Relaxed surfaces of WGe (P4/nmm)

Miller indices refer to the conventional cell with roughly a = 3.2 Å, c = 5.9 Å. A slab's termination, or an adsorbate's site, needn't be the most stable one. Unless it was free, the lattice is the bulk crystal's, which may come from another functional.

A (001) slab (4 Ge and 4 W atoms), relaxed in RPBE:
8
Lattice="3.2823 0 0 0 3.2823 0 0 0 24.8513" pbc="T T F"
Ge 2.462 2.462 7.275
W 0.821 0.821 8.664
W 2.462 2.462 10.203
Ge 0.821 0.821 11.56
Ge 2.462 2.462 13.291
W 0.821 0.821 14.648
W 2.462 2.462 16.187
Ge 0.821 0.821 17.576

A (001) slab with H added as an adsorbate (16 Ge, 1 H and 16 W atoms), relaxed in RPBE with the first 16 atoms held:
33
Lattice="6.5647 0 0 0 6.5647 0 0 0 24.8513" pbc="T T F"
Ge 2.462 2.462 6.025
Ge 5.744 2.462 6.025
Ge 2.462 5.744 6.025
Ge 5.744 5.744 6.025
W 0.821 0.821 7.414
W 4.103 0.821 7.414
W 0.821 4.103 7.414
W 4.103 4.103 7.414
W 2.462 2.462 8.953
W 5.744 2.462 8.953
W 2.462 5.744 8.953
W 5.744 5.744 8.953
Ge 0.821 0.821 10.31
Ge 4.103 0.821 10.31
Ge 0.821 4.103 10.31
Ge 4.103 4.103 10.31
Ge 2.462 2.462 12.018
Ge 5.744 2.462 12.032
Ge 2.462 5.744 12.032
Ge 5.744 5.744 12.025
W 0.824 0.824 13.379
W 4.099 0.824 13.379
W 0.824 4.099 13.379
W 4.099 4.099 13.379
W 5.744 5.744 14.872
W 2.462 2.462 14.991
W 5.744 2.462 14.954
W 2.462 5.744 14.954
Ge 0.787 0.787 16.293
Ge 4.136 0.787 16.293
Ge 0.787 4.136 16.293
Ge 4.136 4.136 16.293
H 2.462 2.462 16.731

A (001) slab with H added as an adsorbate (16 Ge, 1 H and 16 W atoms), relaxed in RPBE with the first 16 atoms held:
33
Lattice="6.5647 0 0 0 6.5647 0 0 0 24.8513" pbc="T T F"
Ge 2.462 2.462 6.025
Ge 5.744 2.462 6.025
Ge 2.462 5.744 6.025
Ge 5.744 5.744 6.025
W 0.821 0.821 7.414
W 4.103 0.821 7.414
W 0.821 4.103 7.414
W 4.103 4.103 7.414
W 2.462 2.462 8.953
W 5.744 2.462 8.953
W 2.462 5.744 8.953
W 5.744 5.744 8.953
Ge 0.821 0.821 10.31
Ge 4.103 0.821 10.31
Ge 0.821 4.103 10.31
Ge 4.103 4.103 10.31
Ge 2.473 2.473 12.041
Ge 5.733 2.473 12.041
Ge 2.473 5.733 12.041
Ge 5.733 5.733 12.041
W 0.821 0.821 13.318
W 4.103 0.821 13.402
W 0.821 4.103 13.402
W 4.103 4.103 13.392
W 2.429 2.429 14.937
W 5.777 2.429 14.937
W 2.429 5.777 14.937
W 5.777 5.777 14.937
Ge 4.103 0.821 16.331
Ge 0.821 4.103 16.331
Ge 4.103 4.103 16.264
Ge 0.821 0.821 16.411
H 0.821 0.821 17.975

A (001) slab (16 Ge and 16 W atoms), relaxed in RPBE with the first 16 atoms held:
32
Lattice="6.5647 0 0 0 6.5647 0 0 0 24.8513" pbc="T T F"
Ge 2.462 2.462 6.025
Ge 5.744 2.462 6.025
Ge 2.462 5.744 6.025
Ge 5.744 5.744 6.025
W 0.821 0.821 7.414
W 4.103 0.821 7.414
W 0.821 4.103 7.414
W 4.103 4.103 7.414
W 2.462 2.462 8.953
W 5.744 2.462 8.953
W 2.462 5.744 8.953
W 5.744 5.744 8.953
Ge 0.821 0.821 10.31
Ge 4.103 0.821 10.31
Ge 0.821 4.103 10.31
Ge 4.103 4.103 10.31
Ge 2.462 2.462 12.043
Ge 5.744 2.462 12.044
Ge 2.462 5.744 12.044
Ge 5.744 5.744 12.045
W 0.821 0.821 13.4
W 4.103 0.821 13.4
W 0.821 4.103 13.4
W 4.103 4.103 13.4
W 2.462 2.462 14.939
W 5.744 2.462 14.939
W 2.462 5.744 14.939
W 5.744 5.744 14.938
Ge 0.82 0.82 16.327
Ge 4.103 0.82 16.327
Ge 0.82 4.103 16.327
Ge 4.103 4.103 16.327
